Relaxed structures from a DFT study of the asymmetric 61.9° grain boundary (1 -5 5)/(-7 -1 1) (Σ17) in CsCl-type RhAl

They can include metastable forms and reference structures, such as a clean host or a free molecule. Learned potentials proposed many of the starting structures, and made any amorphous part.

A form of the boundary (158 Al and 158 Rh atoms), relaxed in r2SCAN:
316
Lattice="8.4246 0 0.0021 2.1061 15.0409 0.0076 4.2129 -4.9866 34.0124" pbc="T T T"
Al 0 0 0
Al 4.212 0 0
Rh 2.113 1.478 0.248
Rh 6.312 1.476 0.247
Al 4.212 2.951 0.46
Al 8.425 2.954 0.467
Rh 2.105 4.425 0.67
Rh 6.32 4.423 0.67
Al 4.212 5.898 0.856
Al 8.425 5.9 0.86
Rh 2.106 7.374 1.043
Rh 6.318 7.372 1.042
Al 4.215 8.846 1.244
Al 8.422 8.845 1.244
Rh 2.106 10.317 1.419
Rh 6.318 10.322 1.416
Al 4.213 11.788 1.614
Al 8.424 11.787 1.614
Rh 6.319 13.263 1.828
Rh 10.531 13.268 1.792
Al 2.107 -0.299 2.069
Al 6.318 -0.3 2.069
Rh 4.212 1.181 2.311
Rh 8.425 1.182 2.313
Al 2.109 2.653 2.571
Al 6.316 2.651 2.571
Rh 4.212 4.122 2.757
Rh 8.425 4.119 2.76
Al 2.106 5.591 2.957
Al 6.318 5.588 2.957
Rh 4.212 7.077 3.116
Rh 8.424 7.076 3.116
Al 2.106 8.573 3.359
Al 6.318 8.565 3.354
Rh 4.223 10.049 3.492
Rh 8.414 10.048 3.491
Al 10.531 11.511 3.722
Al 6.319 11.539 3.803
Rh 4.221 12.956 3.853
Rh 8.417 12.954 3.852
Al 10.531 14.407 4.121
Al 6.319 14.38 4.156
Rh 6.311 0.848 4.365
Rh 2.115 0.851 4.365
Al 4.212 2.347 4.691
Al 8.426 2.332 4.692
Rh 2.106 3.815 4.866
Rh 6.319 3.807 4.866
Al 4.212 5.289 5.086
Al 8.424 5.285 5.087
Rh 2.105 6.779 5.159
Rh 6.317 6.767 5.159
Al 4.204 8.314 5.404
Al 8.432 8.312 5.403
Rh 6.319 9.77 5.563
Rh 10.53 9.792 5.559
Al 4.269 11.28 5.875
Al 8.368 11.279 5.875
Rh 10.531 12.69 5.893
Al 4.31 13.988 6.119
Al 8.326 13.985 6.12
Rh 4.213 0.499 6.396
Rh 8.426 0.475 6.394
Al 2.099 1.966 6.751
Al 6.328 1.964 6.751
Rh 4.212 3.523 6.976
Rh 8.426 3.503 6.974
Rh 4.207 6.549 7.187
Rh 8.424 6.541 7.185
Al 2.106 5.102 7.397
Al 6.316 5.095 7.387
Al 6.318 7.958 7.375
Al 10.528 7.989 7.364
Rh 4.223 9.59 7.607
Rh 8.415 9.586 7.606
Rh 6.324 12.314 7.646
Rh 2.11 -0.34 8.398
Rh 6.321 -0.341 8.398
Al 4.216 1.545 8.585
Al 8.428 1.507 8.576
Al 6.321 10.068 8.894
Al 10.533 10.078 8.865
Rh 2.113 3.206 9.082
Rh 6.316 3.206 9.081
Al 4.219 12.023 9.071
Al 8.426 12.023 9.072
Rh 4.22 5.382 9.524
Rh 8.43 5.378 9.524
Al 4.216 -1.05 9.59
Al 8.428 -1.059 9.566
Rh 6.326 7.585 9.839
Rh 10.539 7.58 9.836
Al 2.103 1.083 10.331
Al 6.329 1.083 10.33
Rh 4.212 9.672 10.375
Rh 8.435 9.672 10.375
Al 4.216 3.211 10.608
Al 8.428 3.199 10.596
Rh 6.323 11.733 10.74
Rh 10.535 11.739 10.689
Al 6.324 5.204 10.844
Al 10.536 5.203 10.843
Rh 2.107 -1.279 11.165
Rh 6.326 -1.279 11.165
Al 4.218 7.247 11.199
Al 8.432 7.246 11.198
Rh 4.217 0.777 11.633
Rh 8.428 0.781 11.649
Al 6.324 9.294 11.715
Al 10.536 9.295 11.716
Rh 6.321 2.848 12.058
Rh 10.536 2.847 12.059
Al 4.21 11.386 12.16
Al 8.436 11.385 12.16
Rh 4.216 4.91 12.456
Rh 8.43 4.906 12.452
Al 4.217 -1.585 12.607
Al 8.429 -1.592 12.604
Rh 6.324 6.957 12.811
Rh 10.535 6.957 12.812
Al 2.111 0.46 13.086
Al 6.322 0.46 13.086
Rh 4.216 9.019 13.236
Rh 8.43 9.019 13.236
Al 4.217 2.548 13.485
Al 8.429 2.549 13.488
Rh 6.323 11.091 13.648
Rh 10.535 11.09 13.65
Al 6.324 4.626 13.876
Al 10.535 4.626 13.877
Rh 2.11 -1.893 14.085
Rh 6.324 -1.893 14.085
Al 4.218 6.682 14.257
Al 8.429 6.68 14.255
Rh 4.217 0.166 14.542
Rh 8.429 0.166 14.546
Al 6.324 8.723 14.668
Al 10.536 8.722 14.67
Rh 6.323 2.24 14.946
Rh 10.536 2.24 14.946
Al 4.217 10.779 15.096
Al 8.429 10.779 15.096
Rh 4.217 4.307 15.354
Rh 8.43 4.307 15.354
Al 4.217 -2.194 15.54
Al 8.429 -2.194 15.543
Rh 6.323 6.368 15.752
Rh 10.535 6.368 15.752
Al 6.323 -0.126 15.988
Al 10.535 -0.126 15.988
Rh 4.217 8.429 16.156
Rh 8.429 8.428 16.155
Al 4.217 1.94 16.402
Al 8.429 1.94 16.403
Rh 6.323 10.495 16.564
Rh 10.535 10.494 16.568
Al 6.323 4.004 16.808
Al 10.535 4.004 16.808
Rh 2.111 -2.485 17.007
Rh 6.323 -2.485 17.007
Al 4.217 6.066 17.205
Al 8.429 6.067 17.206
Rh 4.217 -0.424 17.446
Rh 8.429 -0.425 17.45
Al 6.323 8.13 17.61
Al 10.535 8.13 17.611
Rh 6.323 1.642 17.859
Rh 10.535 1.642 17.858
Al 4.217 10.197 18.026
Al 8.429 10.196 18.026
Rh 4.217 3.702 18.261
Rh 8.429 3.702 18.262
Al 6.323 12.265 18.471
Al 10.535 12.264 18.474
Rh 6.322 5.763 18.66
Rh 10.535 5.763 18.66
Al 6.323 -0.709 18.917
Al 10.535 -0.709 18.917
Rh 4.216 7.83 19.068
Rh 8.429 7.83 19.068
Al 4.216 1.348 19.344
Al 8.428 1.348 19.346
Rh 6.323 9.905 19.467
Rh 10.535 9.904 19.472
Al 6.323 3.391 19.758
Al 10.534 3.389 19.756
Rh 8.428 11.963 19.929
Rh 12.642 11.964 19.929
Al 4.217 5.444 20.137
Al 8.428 5.444 20.137
Rh 4.217 -1.02 20.363
Rh 8.429 -1.02 20.366
Al 6.323 7.521 20.526
Al 10.535 7.523 20.528
Rh 6.322 1.052 20.778
Rh 10.536 1.051 20.778
Al 8.43 9.61 20.927
Al 12.641 9.611 20.927
Rh 4.217 3.113 21.202
Rh 8.428 3.113 21.202
Al 6.323 11.662 21.41
Al 10.535 11.655 21.407
Rh 6.322 5.165 21.561
Rh 10.536 5.161 21.558
Al 6.316 -1.315 21.854
Al 10.542 -1.316 21.854
Rh 4.216 7.223 21.955
Rh 8.431 7.222 21.955
Al 4.216 0.776 22.298
Al 8.428 0.777 22.299
Rh 6.323 9.289 22.365
Rh 10.535 9.293 22.381
Al 6.32 2.824 22.816
Al 10.534 2.823 22.814
Rh 8.426 11.349 22.849
Rh 12.645 11.349 22.849
Al 4.216 4.867 23.17
Al 8.428 4.867 23.17
Rh 4.217 -1.669 23.324
Rh 8.429 -1.663 23.274
Al 6.324 6.871 23.417
Al 10.536 6.859 23.406
Rh 6.317 0.399 23.639
Rh 10.54 0.398 23.638
Al 8.423 8.987 23.684
Al 12.649 8.988 23.683
Rh 4.213 2.49 24.178
Rh 8.426 2.486 24.174
Al 6.324 11.129 24.447
Al 10.536 11.121 24.423
Rh 6.322 4.692 24.49
Rh 10.532 4.688 24.49
Al 6.326 -1.952 24.942
Al 10.533 -1.952 24.943
Rh 8.436 6.865 24.933
Rh 12.639 6.864 24.932
Al 4.219 -0.008 25.149
Al 8.431 0.002 25.12
Al 10.536 8.526 25.428
Al 6.324 8.563 25.438
Rh 8.431 10.412 25.616
Rh 12.642 10.41 25.616
Rh 8.428 -2.243 26.368
Rh 6.337 0.484 26.407
Rh 10.529 0.48 26.407
Al 8.434 2.113 26.639
Al 8.436 4.975 26.627
Al 12.646 4.969 26.617
Al 4.224 2.081 26.65
Rh 6.328 3.529 26.829
Rh 10.545 3.521 26.827
Rh 10.54 6.547 27.038
Rh 6.326 6.567 27.04
Al 8.424 8.106 27.263
Al 12.653 8.105 27.263
Rh 6.326 9.595 27.62
Rh 10.539 9.571 27.618
Al 6.426 -3.915 27.894
Al 10.442 -3.918 27.895
Rh 4.221 -2.619 28.121
Al 6.383 -1.209 28.138
Al 10.483 -1.21 28.138
Rh 4.222 0.278 28.454
Rh 8.433 0.3 28.45
Al 6.32 1.758 28.61
Al 10.548 1.756 28.61
Rh 8.435 3.303 28.854
Rh 12.647 3.292 28.855
Al 6.328 4.786 28.927
Al 10.54 4.781 28.928
Rh 8.433 6.263 29.148
Rh 12.646 6.255 29.147
Al 6.326 7.738 29.321
Al 10.54 7.723 29.323
Rh 8.441 9.222 29.649
Rh 12.637 9.219 29.649
Al 4.221 -4.337 29.893
Al 8.433 -4.309 29.858
Rh 6.335 -2.884 30.161
Rh 10.531 -2.885 30.161
Al 8.433 -1.469 30.211
Al 4.221 -1.441 30.292
Rh 6.338 0.023 30.523
Rh 10.529 0.021 30.522
Al 8.434 1.505 30.66
Al 12.646 1.497 30.655
Rh 6.328 2.995 30.897
Rh 10.54 2.993 30.898
Al 8.434 4.482 31.057
Al 12.646 4.48 31.056
Rh 10.54 5.949 31.257
Rh 6.327 5.951 31.253
Al 8.436 7.419 31.443
Al 12.643 7.417 31.442
Rh 6.327 8.888 31.701
Rh 10.54 8.89 31.703
Al 6.328 -4.67 31.937
Al 10.539 -4.671 31.937
Rh 4.221 -3.197 32.222
Rh 8.433 -3.193 32.186
Al 6.328 -1.717 32.4
Al 10.539 -1.718 32.4
Rh 8.434 -0.252 32.597
Rh 12.646 -0.247 32.595
Al 6.33 1.225 32.77
Al 10.537 1.224 32.769
Rh 8.434 2.699 32.971
Rh 12.646 2.696 32.97
Al 6.327 4.17 33.154
Al 10.54 4.172 33.158
Rh 8.432 5.648 33.344
Rh 12.647 5.646 33.344
Al 6.327 7.117 33.547
Al 10.54 7.119 33.554
Rh 8.44 8.594 33.766
Rh 12.639 8.592 33.766

A form of the boundary (154 Al and 154 Rh atoms), relaxed in r2SCAN:
308
Lattice="8.4246 0 0.0013 2.1061 15.0409 -0.0078 -0.0014 -4.9932 33.1651" pbc="T T T"
Rh 6.303 -0.001 0.008
Rh 4.233 15.024 -0.011
Al 4.212 1.464 0.214
Al 8.425 1.47 0.219
Rh 2.103 2.944 0.414
Rh 6.322 2.943 0.414
Al 4.212 4.407 0.621
Al 8.425 4.411 0.631
Rh 2.107 5.888 0.824
Rh 6.319 5.885 0.825
Al 4.212 7.374 1.035
Al 8.425 7.369 1.04
Rh 2.105 8.861 1.232
Rh 6.319 8.858 1.233
Al 4.215 10.343 1.478
Al 8.421 10.341 1.479
Rh 2.106 11.803 1.678
Rh 6.318 11.81 1.675
Al 4.214 13.268 1.88
Al 8.423 13.268 1.88
Rh 0 -0.303 2.047
Rh 4.212 -0.307 2.091
Al 2.104 1.166 2.309
Al 6.321 1.166 2.308
Rh 4.213 2.648 2.491
Rh 8.426 2.646 2.506
Al 2.105 4.113 2.726
Al 6.321 4.111 2.726
Rh 4.213 5.595 2.896
Rh 8.425 5.591 2.908
Al 2.105 7.067 3.086
Al 6.321 7.064 3.085
Rh 4.213 8.565 3.283
Rh 8.424 8.563 3.287
Al 2.106 10.066 3.555
Al 6.318 10.067 3.554
Rh 4.222 11.522 3.784
Rh 8.414 11.52 3.783
Al 2.106 12.97 4.019
Rh 2.109 -0.62 4.137
Rh 6.316 -0.622 4.137
Al 6.317 13.013 4.105
Al 4.213 0.83 4.412
Al 8.425 0.828 4.391
Rh 2.11 2.347 4.568
Rh 6.316 2.343 4.567
Al 4.213 3.842 4.827
Al 8.425 3.806 4.88
Rh 2.105 5.322 4.97
Rh 6.321 5.314 4.969
Al 4.214 6.826 5.209
Al 8.424 6.836 5.226
Rh 6.314 8.246 5.303
Rh 2.112 8.253 5.308
Al 4.211 9.683 5.633
Al 8.425 9.685 5.63
Rh 2.107 11.174 5.872
Rh 6.316 11.205 5.876
Rh 2.107 14.03 6.241
Al 4.271 12.668 6.275
Al 8.365 12.67 6.264
Al 2.171 0.42 6.369
Al 6.255 0.421 6.367
Rh 8.426 1.916 6.594
Rh 4.214 2.093 6.579
Al 2.023 3.574 6.969
Al 6.405 3.571 6.968
Rh 4.215 5.106 7.011
Rh 8.425 5.183 7.028
Al 2.12 6.635 7.21
Al 6.305 6.637 7.208
Al 2.093 9.273 7.556
Al 6.324 9.277 7.552
Rh 4.213 -0.624 7.798
Rh 4.208 10.695 7.869
Rh 8.426 10.71 7.865
Rh 2.19 1.512 8.495
Rh 6.24 1.51 8.494
Al 2.11 12.045 8.575
Al 6.313 12.011 8.624
Al 4.214 3.368 8.741
Rh 8.427 3.324 8.938
Rh 2.181 5.216 9.123
Rh 6.25 5.217 9.121
Al 2.098 -1.011 9.161
Al 6.332 -1.013 9.158
Rh 4.221 7.494 9.234
Rh 8.431 7.532 9.237
Al 8.427 0.951 9.575
Al 4.215 0.912 9.772
Rh 2.114 9.727 9.88
Rh 6.321 9.722 9.88
Al 2.014 3.085 10.345
Al 6.415 3.084 10.344
Al 8.429 5.29 10.428
Rh 4.2 11.74 10.369
Rh 8.441 11.739 10.368
Al 4.215 5.33 10.544
Rh 4.215 -1.351 10.74
Rh 8.427 -1.305 10.656
Al 2.104 7.283 10.687
Al 6.33 7.277 10.689
Al 4.214 9.273 11.143
Rh 2.1 0.719 11.24
Rh 6.33 0.719 11.24
Al 8.431 9.279 11.152
Rh 4.215 2.822 11.592
Rh 8.427 2.791 11.749
Al 2.109 11.388 11.754
Al 6.321 11.368 11.753
Rh 2.115 4.908 12.035
Rh 6.315 4.907 12.034
Al 2.097 -1.623 12.187
Al 6.332 -1.624 12.187
Rh 4.216 6.988 12.385
Rh 8.426 6.961 12.351
Al 4.215 0.433 12.625
Al 8.427 0.417 12.627
Rh 2.107 9.008 12.765
Rh 6.323 9.005 12.764
Al 2.124 2.511 13.095
Al 6.306 2.51 13.095
Rh 4.214 11.064 13.244
Rh 8.428 11.064 13.243
Al 4.215 4.606 13.444
Al 8.427 4.614 13.453
Rh 4.215 -1.913 13.667
Rh 8.427 -1.914 13.677
Al 2.106 6.679 13.821
Al 6.324 6.677 13.822
Rh 2.11 0.141 14.113
Rh 6.319 0.141 14.113
Al 4.214 8.725 14.226
Al 8.427 8.714 14.212
Rh 4.215 2.214 14.535
Rh 8.427 2.209 14.561
Al 2.108 10.756 14.666
Al 6.321 10.757 14.665
Rh 2.111 4.292 14.926
Rh 6.318 4.291 14.926
Al 2.111 -2.219 15.117
Al 6.318 -2.221 15.116
Rh 4.216 6.354 15.32
Rh 8.426 6.354 15.32
Al 4.214 -0.149 15.558
Al 8.427 -0.147 15.562
Rh 2.107 8.413 15.708
Rh 6.322 8.413 15.71
Al 2.108 1.916 15.988
Al 6.321 1.917 15.989
Rh 8.426 10.47 16.148
Rh 4.215 10.472 16.15
Al 4.216 3.984 16.384
Al 8.425 3.982 16.385
Rh 2.108 12.535 16.573
Rh 6.32 12.535 16.573
Al 2.109 6.048 16.777
Al 6.319 6.046 16.779
Rh 2.109 -0.441 17.015
Rh 6.32 -0.442 17.012
Al 4.213 8.113 17.173
Al 8.427 8.114 17.174
Rh 4.212 1.617 17.453
Rh 8.428 1.617 17.455
Al 2.107 10.177 17.6
Al 6.321 10.178 17.604
Rh 2.109 3.676 17.843
Rh 6.319 3.676 17.843
Al 8.424 12.249 18.046
Al 4.216 12.25 18.046
Rh 4.216 5.739 18.236
Rh 8.423 5.737 18.236
Al 4.213 -0.727 18.498
Al 8.427 -0.726 18.496
Rh 2.107 7.821 18.601
Rh 6.32 7.816 18.627
Al 6.32 1.305 18.937
Al 2.107 1.316 18.951
Rh 4.215 9.889 19.049
Rh 8.424 9.889 19.049
Al 4.21 3.353 19.34
Al 8.429 3.351 19.341
Rh 2.108 11.944 19.486
Rh 6.32 11.943 19.496
Al 2.107 5.416 19.709
Al 6.319 5.423 19.718
Rh 2.107 -1.034 19.92
Rh 6.321 -1.034 19.919
Al 4.229 7.519 20.067
Al 8.411 7.519 20.067
Rh 4.212 1.025 20.398
Rh 8.428 1.022 20.397
Al 2.107 9.612 20.535
Al 6.319 9.597 20.537
Rh 6.319 3.042 20.778
Rh 2.108 3.069 20.811
Al 4.202 11.654 20.975
Al 8.437 11.653 20.975
Rh 4.219 5.122 21.129
Rh 8.42 5.121 21.128
Al 8.426 -1.358 21.409
Al 4.214 -1.338 21.409
Rh 2.108 7.239 21.414
Rh 6.32 7.208 21.571
Rh 4.205 9.311 21.923
Rh 8.434 9.311 21.923
Al 2.103 0.751 22.011
Al 6.32 0.757 22.02
Rh 6.319 11.381 22.423
Al 8.431 2.747 22.475
Al 4.204 2.753 22.473
Rh 2.107 11.334 22.507
Al 6.319 4.699 22.618
Al 2.106 4.74 22.734
Rh 2.093 -1.71 22.794
Rh 6.334 -1.71 22.793
Al 4.119 6.945 22.819
Al 8.52 6.945 22.817
Rh 4.213 0.308 23.283
Rh 8.421 0.303 23.282
Al 6.319 9.118 23.39
Al 2.108 9.078 23.588
Rh 2.103 2.498 23.926
Rh 6.314 2.536 23.928
Rh 4.285 4.812 24.041
Rh 8.353 4.813 24.04
Al 4.203 11.043 24.004
Al 8.437 11.041 24.002
Rh 2.108 6.706 24.225
Al 6.32 6.662 24.422
Al 4.221 -1.982 24.539
Al 8.425 -2.015 24.588
Rh 4.294 8.52 24.668
Rh 8.345 8.517 24.667
Rh 2.108 -0.68 25.298
Rh 6.327 -0.665 25.293
Rh 6.321 10.654 25.365
Al 4.211 0.753 25.61
Al 8.442 0.757 25.606
Al 4.23 3.393 25.954
Al 8.414 3.395 25.953
Rh 2.11 4.847 26.134
Rh 6.32 4.924 26.152
Al 4.13 6.459 26.194
Al 8.512 6.456 26.193
Rh 6.321 7.937 26.583
Rh 2.108 8.114 26.568
Al 4.28 9.609 26.796
Al 8.363 9.61 26.794
Rh 8.427 -4 26.922
Al 2.169 -2.64 26.898
Al 6.263 -2.638 26.888
Rh 4.219 -1.176 27.286
Rh 8.427 -1.144 27.29
Al 2.109 0.345 27.532
Al 6.324 0.347 27.53
Rh 4.221 1.784 27.859
Rh 8.423 1.777 27.855
Al 2.11 3.193 27.936
Al 6.321 3.204 27.953
Rh 4.213 4.716 28.193
Rh 8.429 4.708 28.192
Al 2.109 6.224 28.283
Al 6.321 6.188 28.336
Rh 4.219 7.687 28.596
Rh 8.424 7.682 28.595
Al 2.109 9.201 28.771
Al 6.322 9.2 28.75
Rh 8.426 10.649 29.026
Rh 4.218 10.652 29.026
Al 4.217 -2.984 29.057
Al 8.428 -2.941 29.143
Rh 2.121 -1.491 29.379
Rh 6.312 -1.492 29.379
Al 4.217 -0.038 29.609
Al 8.428 -0.036 29.608
Rh 2.11 1.467 29.876
Rh 6.322 1.465 29.88
Al 4.214 2.966 30.077
Al 8.43 2.963 30.076
Rh 2.109 4.439 30.254
Rh 6.322 4.434 30.267
Al 4.213 5.919 30.437
Al 8.43 5.917 30.437
Rh 2.109 7.384 30.656
Rh 6.322 7.382 30.671
Al 4.214 8.864 30.854
Al 8.43 8.863 30.854
Rh 2.11 10.333 31.114
Rh 6.322 10.336 31.071
Al 2.112 -3.238 31.283
Al 6.321 -3.238 31.283
Rh 4.216 -1.78 31.488
Rh 8.429 -1.773 31.484
Al 2.114 -0.311 31.683
Al 6.319 -0.313 31.684
Rh 4.216 1.172 31.93
Rh 8.429 1.169 31.93
Al 2.109 2.661 32.122
Al 6.323 2.656 32.127
Rh 4.216 4.145 32.338
Rh 8.428 4.142 32.338
Al 2.109 5.619 32.531
Al 6.322 5.623 32.541
Rh 4.212 7.087 32.748
Rh 8.431 7.085 32.748
Al 2.11 8.56 32.943
Al 6.322 8.566 32.948
